Relaxed structures from a DFT study of Nb(CH3NCH2) adsorbed on Si-terminated NbSi2(10-12)

They can include metastable forms and reference structures, such as a clean host or a free molecule. Learned potentials proposed many of the starting structures, and made any amorphous part.

A slab (C2H5NNb28Si60), relaxed in rev-vdW-DF2 with the first 45 atoms held:
96
Lattice="14.3393 0 0 -4.658 10.7008 0 0 0 25" pbc="T T F"
Si 10.837 1.617 6
Si 6.56 2.243 6.037
Si -0.275 5.184 6
Si 9.787 5.81 6.037
Si 2.952 8.751 6
Si -1.325 9.377 6.037
Si 13.782 0.504 6.487
Si 2.67 4.071 6.487
Si 5.897 7.638 6.487
Nb 8.364 0.541 6.881
Si 4.105 1.081 6.863
Nb 11.592 4.108 6.881
Si 7.332 4.648 6.863
Nb 0.479 7.674 6.881
Si 10.559 8.215 6.863
Nb 0.284 2.986 7.313
Nb 3.511 6.553 7.313
Nb 6.738 10.12 7.313
Nb 1.702 0.082 7.744
Nb 4.929 3.648 7.744
Nb 8.156 7.215 7.744
Si 9.119 3.031 7.763
Si -1.993 6.598 7.763
Si 1.234 10.165 7.763
Si 12.238 1.901 8.138
Si 1.126 5.468 8.138
Si 4.353 9.035 8.138
Si 6.803 2.023 8.588
Si 2.526 2.649 8.626
Si 10.03 5.59 8.588
Si 5.753 6.216 8.626
Si -1.082 9.157 8.588
Si 8.981 9.783 8.626
Si 9.748 0.911 9.076
Si -1.364 4.478 9.076
Si 1.863 8.045 9.076
Nb 4.331 0.947 9.47
Si 0.071 1.487 9.451
Nb 7.558 4.514 9.47
Si 3.298 5.054 9.451
Nb 10.785 8.081 9.47
Si 6.525 8.621 9.451
Nb 10.589 3.393 9.901
Nb -0.523 6.96 9.901
Nb 2.704 10.526 9.901
Si 5.092 3.426 10.318
Si 8.295 6.99 10.325
Nb 4.108 7.625 10.313
Si -2.786 10.571 10.327
Nb 12.027 0.54 10.438
Nb 0.894 4.07 10.434
Si 8.179 2.303 10.698
Si 11.382 5.869 10.719
Si 0.342 9.439 10.72
Si 2.833 2.411 11.115
Si 9.268 9.534 11.1
Si 12.84 3.077 11.207
Si 5.974 6.002 11.239
Si 1.734 6.673 11.208
Si 4.974 10.216 11.208
Si -2.154 8.492 11.642
Si 5.712 1.307 11.68
Si 8.908 4.915 11.699
Nb 0.336 1.337 12.019
Nb 3.583 4.949 12.021
Nb 6.751 8.463 12.038
Si 10.282 1.907 12.116
Si -0.848 5.729 12.082
Si 2.583 9.022 12.246
Nb 3.336 0.232 12.443
Nb 6.564 3.767 12.406
Nb 9.793 7.366 12.435
Nb 7.938 0.895 12.873
Nb 11.127 4.474 12.932
Nb 0.048 8.059 12.871
Si 4.413 7.307 12.957
Si 1.86 3.248 13.166
Si 7.404 6.156 13.248
Si 12.35 1.655 13.307
Si 4.242 2.639 13.291
Si -3.557 9.714 13.339
Si 8.353 10.099 13.271
Si 1.41 5.694 13.412
Si 8.842 3.316 13.615
Nb -0.643 3.821 13.631
Si 4.856 9.668 13.57
Si 1.025 10.437 13.594
Si -2.278 7 13.792
N 12.132 4.494 14.983
C -2.122 5.918 15.41
H 11.554 2.609 15.789
H -1.208 6.118 16.002
H 11.346 6.169 16.045
C 11.667 3.655 16.106
H 10.69 4.015 16.473
H 12.386 3.695 16.945

A slab (C2H5NNb28Si60), relaxed in rev-vdW-DF2 with the first 45 atoms held:
96
Lattice="14.3393 0 0 -4.658 10.7008 0 0 0 25" pbc="T T F"
Si 10.837 1.617 6
Si 6.56 2.243 6.037
Si -0.275 5.184 6
Si 9.787 5.81 6.037
Si 2.952 8.751 6
Si -1.325 9.377 6.037
Si 13.782 0.504 6.487
Si 2.67 4.071 6.487
Si 5.897 7.638 6.487
Nb 8.364 0.541 6.881
Si 4.105 1.081 6.863
Nb 11.592 4.108 6.881
Si 7.332 4.648 6.863
Nb 0.479 7.674 6.881
Si 10.559 8.215 6.863
Nb 0.284 2.986 7.313
Nb 3.511 6.553 7.313
Nb 6.738 10.12 7.313
Nb 1.702 0.082 7.744
Nb 4.929 3.648 7.744
Nb 8.156 7.215 7.744
Si 9.119 3.031 7.763
Si -1.993 6.598 7.763
Si 1.234 10.165 7.763
Si 12.238 1.901 8.138
Si 1.126 5.468 8.138
Si 4.353 9.035 8.138
Si 6.803 2.023 8.588
Si 2.526 2.649 8.626
Si 10.03 5.59 8.588
Si 5.753 6.216 8.626
Si -1.082 9.157 8.588
Si 8.981 9.783 8.626
Si 9.748 0.911 9.076
Si -1.364 4.478 9.076
Si 1.863 8.045 9.076
Nb 4.331 0.947 9.47
Si 0.071 1.487 9.451
Nb 7.558 4.514 9.47
Si 3.298 5.054 9.451
Nb 10.785 8.081 9.47
Si 6.525 8.621 9.451
Nb 10.589 3.393 9.901
Nb -0.523 6.96 9.901
Nb 2.704 10.526 9.901
Nb 11.999 0.49 10.318
Si 5.084 3.433 10.317
Nb 0.895 4.076 10.332
Si 8.31 6.984 10.32
Nb 4.115 7.602 10.32
Si -2.813 10.548 10.312
Si 8.222 2.316 10.72
Si 11.444 5.869 10.713
Si 0.312 9.44 10.726
Si 2.744 2.425 11.209
Si 12.839 3.076 11.188
Si 5.963 5.991 11.237
Si 1.722 6.668 11.195
Si 9.175 9.547 11.248
Si 4.961 10.197 11.169
Si 5.737 1.347 11.657
Si 8.936 4.888 11.718
Si -2.148 8.453 11.712
Nb 0.292 1.356 12.043
Nb 3.546 4.954 12.035
Nb 6.763 8.508 12.039
Si 2.491 8.999 11.983
Si 10.45 1.91 12.209
Si -0.623 5.453 12.263
Nb 3.343 0.219 12.406
Nb 6.585 3.773 12.407
Nb 9.827 7.331 12.402
Nb 7.96 0.858 12.867
Si 1.229 3.625 12.946
Nb 11.193 4.459 12.88
Si 12.22 0.25 12.952
Si 4.315 7.493 13.015
Nb 0.15 8.101 13.013
Si 4.192 2.649 13.199
Si 7.406 6.211 13.202
Si -3.676 9.756 13.2
Si 12.778 2.592 13.588
Si 8.914 3.291 13.611
Si 1.597 5.854 13.554
Si -2.207 6.866 13.592
Si 5.11 9.837 13.599
Si 0.898 10.679 13.668
Nb 2.64 9.028 14.439
N 0.927 7.852 15.12
C 1.336 6.443 15.352
H 0.496 5.866 15.789
H 2.199 6.34 16.043
H -0.166 9.408 16.079
C 0.178 8.383 16.276
H -0.71 7.755 16.472
H 0.803 8.38 17.19

A slab (C2H5NNb28Si60), relaxed in rev-vdW-DF2 with the first 45 atoms held:
96
Lattice="14.3393 0 0 -4.658 10.7008 0 0 0 25" pbc="T T F"
Si 10.837 1.617 6
Si 6.56 2.243 6.037
Si -0.275 5.184 6
Si 9.787 5.81 6.037
Si 2.952 8.751 6
Si -1.325 9.377 6.037
Si 13.782 0.504 6.487
Si 2.67 4.071 6.487
Si 5.897 7.638 6.487
Nb 8.364 0.541 6.881
Si 4.105 1.081 6.863
Nb 11.592 4.108 6.881
Si 7.332 4.648 6.863
Nb 0.479 7.674 6.881
Si 10.559 8.215 6.863
Nb 0.284 2.986 7.313
Nb 3.511 6.553 7.313
Nb 6.738 10.12 7.313
Nb 1.702 0.082 7.744
Nb 4.929 3.648 7.744
Nb 8.156 7.215 7.744
Si 9.119 3.031 7.763
Si -1.993 6.598 7.763
Si 1.234 10.165 7.763
Si 12.238 1.901 8.138
Si 1.126 5.468 8.138
Si 4.353 9.035 8.138
Si 6.803 2.023 8.588
Si 2.526 2.649 8.626
Si 10.03 5.59 8.588
Si 5.753 6.216 8.626
Si -1.082 9.157 8.588
Si 8.981 9.783 8.626
Si 9.748 0.911 9.076
Si -1.364 4.478 9.076
Si 1.863 8.045 9.076
Nb 4.331 0.947 9.47
Si 0.071 1.487 9.451
Nb 7.558 4.514 9.47
Si 3.298 5.054 9.451
Nb 10.785 8.081 9.47
Si 6.525 8.621 9.451
Nb 10.589 3.393 9.901
Nb -0.523 6.96 9.901
Nb 2.704 10.526 9.901
Nb 12.01 0.47 10.296
Si 5.075 3.421 10.321
Nb 0.887 4.061 10.32
Si 8.315 6.993 10.318
Nb 4.122 7.648 10.334
Si -2.8 10.556 10.325
Si 8.197 2.295 10.718
Si 11.446 5.872 10.727
Si 0.342 9.433 10.717
Si 12.838 3.075 11.197
Si 1.721 6.641 11.179
Si 9.185 9.557 11.237
Si 4.952 10.184 11.183
Si 2.72 2.429 11.261
Si 5.946 6 11.252
Si 5.731 1.323 11.716
Si 8.948 4.894 11.71
Si -2.185 8.459 11.721
Nb 0.303 1.382 12.046
Si 10.407 1.873 11.978
Nb 3.534 4.956 12.047
Nb 6.771 8.511 12.025
Si -0.667 5.471 12.219
Si 2.574 9.033 12.244
Nb 3.375 0.203 12.406
Nb 6.577 3.775 12.41
Nb 9.803 7.339 12.406
Si 12.173 0.271 12.945
Nb 8.058 0.91 12.899
Si 1.143 3.828 12.948
Nb 11.176 4.414 12.881
Nb 0.074 8.023 12.873
Si 4.394 7.43 12.963
Si 4.205 2.648 13.199
Si 7.414 6.211 13.2
Si -3.716 9.789 13.199
Si 12.854 2.581 13.624
Si 1.738 6.218 13.582
Si -2.209 6.848 13.61
Si 1.052 10.429 13.608
Si 8.792 3.338 13.685
Si 5.054 9.73 13.771
Nb 10.526 1.62 14.541
C 5.61 9.684 15.643
H 6.447 8.964 15.759
N 10.685 0.326 16.055
H 4.75 9.329 16.247
C 11.328 0.392 17.353
H 7.554 10.429 17.388
H 11.656 1.421 17.567
H 10.633 0.076 18.152

A slab (C2H5NNb28Si60), relaxed in rev-vdW-DF2 with the first 45 atoms held:
96
Lattice="14.3393 0 0 -4.658 10.7008 0 0 0 25" pbc="T T F"
Si 10.837 1.617 6
Si 6.56 2.243 6.037
Si -0.275 5.184 6
Si 9.787 5.81 6.037
Si 2.952 8.751 6
Si -1.325 9.377 6.037
Si 13.782 0.504 6.487
Si 2.67 4.071 6.487
Si 5.897 7.638 6.487
Nb 8.364 0.541 6.881
Si 4.105 1.081 6.863
Nb 11.592 4.108 6.881
Si 7.332 4.648 6.863
Nb 0.479 7.674 6.881
Si 10.559 8.215 6.863
Nb 0.284 2.986 7.313
Nb 3.511 6.553 7.313
Nb 6.738 10.12 7.313
Nb 1.702 0.082 7.744
Nb 4.929 3.648 7.744
Nb 8.156 7.215 7.744
Si 9.119 3.031 7.763
Si -1.993 6.598 7.763
Si 1.234 10.165 7.763
Si 12.238 1.901 8.138
Si 1.126 5.468 8.138
Si 4.353 9.035 8.138
Si 6.803 2.023 8.588
Si 2.526 2.649 8.626
Si 10.03 5.59 8.588
Si 5.753 6.216 8.626
Si -1.082 9.157 8.588
Si 8.981 9.783 8.626
Si 9.748 0.911 9.076
Si -1.364 4.478 9.076
Si 1.863 8.045 9.076
Nb 4.331 0.947 9.47
Si 0.071 1.487 9.451
Nb 7.558 4.514 9.47
Si 3.298 5.054 9.451
Nb 10.785 8.081 9.47
Si 6.525 8.621 9.451
Nb 10.589 3.393 9.901
Nb -0.523 6.96 9.901
Nb 2.704 10.526 9.901
Nb 12.005 0.482 10.33
Si 5.092 3.419 10.325
Nb 0.886 4.065 10.306
Si 8.31 6.984 10.319
Nb 4.121 7.615 10.294
Si -2.776 10.588 10.326
Si 8.229 2.3 10.705
Si 11.453 5.853 10.711
Si 0.325 9.431 10.707
Si 9.209 9.544 11.125
Si 2.678 2.426 11.221
Si 12.844 3.052 11.191
Si 1.718 6.633 11.172
Si 4.959 10.171 11.172
Si 5.96 6.009 11.267
Si -2.175 8.475 11.618
Si 5.734 1.296 11.745
Si 8.937 4.894 11.707
Nb 0.292 1.359 12.046
Nb 3.537 4.984 12.027
Nb 6.791 8.505 12.059
Si 10.435 1.897 12.175
Si -0.649 5.454 12.195
Si 2.583 9.002 12.217
Nb 3.381 0.226 12.419
Nb 6.605 3.772 12.395
Nb 9.827 7.327 12.406
Nb 7.998 0.879 12.843
Nb 11.189 4.412 12.847
Si 4.395 7.394 12.933
Nb 0.059 8.005 12.852
Si 12.264 0.227 12.989
Si 1.15 3.751 12.956
Si 4.218 2.751 13.061
Si 7.448 6.186 13.223
Si 9.742 9.727 13.433
Si 12.722 2.542 13.597
Si 8.93 3.267 13.599
Si 1.641 6.093 13.571
Si 4.989 9.77 13.583
Si -2.246 6.639 13.722
Si 1.07 10.388 13.657
Nb -2.226 9.132 14.137
N 3.353 0.181 14.874
C 4.787 0.303 15.24
H 1.471 1.011 15.432
H 5.04 1.362 15.448
H 2.841 2.146 15.547
C 2.533 1.094 15.699
H 0.381 10.415 16.142
H 2.66 0.853 16.77

A slab (C2H5NNb28Si60), relaxed in rev-vdW-DF2 with the first 45 atoms held:
96
Lattice="14.3393 0 0 -4.658 10.7008 0 0 0 25" pbc="T T F"
Si 10.837 1.617 6
Si 6.56 2.243 6.037
Si -0.275 5.184 6
Si 9.787 5.81 6.037
Si 2.952 8.751 6
Si -1.325 9.377 6.037
Si 13.782 0.504 6.487
Si 2.67 4.071 6.487
Si 5.897 7.638 6.487
Nb 8.364 0.541 6.881
Si 4.105 1.081 6.863
Nb 11.592 4.108 6.881
Si 7.332 4.648 6.863
Nb 0.479 7.674 6.881
Si 10.559 8.215 6.863
Nb 0.284 2.986 7.313
Nb 3.511 6.553 7.313
Nb 6.738 10.12 7.313
Nb 1.702 0.082 7.744
Nb 4.929 3.648 7.744
Nb 8.156 7.215 7.744
Si 9.119 3.031 7.763
Si -1.993 6.598 7.763
Si 1.234 10.165 7.763
Si 12.238 1.901 8.138
Si 1.126 5.468 8.138
Si 4.353 9.035 8.138
Si 6.803 2.023 8.588
Si 2.526 2.649 8.626
Si 10.03 5.59 8.588
Si 5.753 6.216 8.626
Si -1.082 9.157 8.588
Si 8.981 9.783 8.626
Si 9.748 0.911 9.076
Si -1.364 4.478 9.076
Si 1.863 8.045 9.076
Nb 4.331 0.947 9.47
Si 0.071 1.487 9.451
Nb 7.558 4.514 9.47
Si 3.298 5.054 9.451
Nb 10.785 8.081 9.47
Si 6.525 8.621 9.451
Nb 10.589 3.393 9.901
Nb -0.523 6.96 9.901
Nb 2.704 10.526 9.901
Nb 12.004 0.513 10.328
Si 5.096 3.418 10.31
Nb 0.896 4.035 10.306
Si 8.291 6.983 10.302
Nb 4.114 7.631 10.321
Si -2.789 10.55 10.322
Si 8.224 2.301 10.714
Si 11.431 5.859 10.719
Si 0.326 9.446 10.739
Si 2.743 2.414 11.231
Si 12.833 3.066 11.172
Si 5.958 5.999 11.247
Si 1.731 6.622 11.166
Si 9.169 9.579 11.214
Si 4.952 10.205 11.176
Si 5.707 1.325 11.708
Si 8.941 4.893 11.709
Si -2.155 8.433 11.756
Nb 0.322 1.399 12.036
Nb 3.56 4.928 12.014
Si -0.706 5.441 11.983
Nb 6.767 8.521 12.041
Si 2.567 9.04 12.221
Si 10.478 1.909 12.256
Nb 3.354 0.199 12.409
Nb 6.59 3.768 12.401
Nb 9.755 7.363 12.38
Nb 7.956 0.895 12.877
Nb 11.241 4.485 12.908
Si 4.391 7.416 12.942
Si 12.28 0.271 12.963
Si 1.138 3.912 12.973
Nb 0.1 7.953 12.989
Si 4.18 2.635 13.202
Si 7.426 6.203 13.208
Si -3.771 9.812 13.19
Si 12.94 2.69 13.581
Si 8.917 3.304 13.597
Si 1.959 6.206 13.559
Si 4.987 9.817 13.588
Si 1.028 10.452 13.609
Si -2.567 6.907 13.828
Nb -0.479 5.442 14.432
N -0.367 7.525 15.134
H -2.006 8.907 15.326
C -1.793 7.817 15.353
H 1.535 7.711 16.051
H -2.163 7.435 16.328
C 0.479 7.927 16.264
H 0.379 9.012 16.448
H 0.182 7.397 17.19
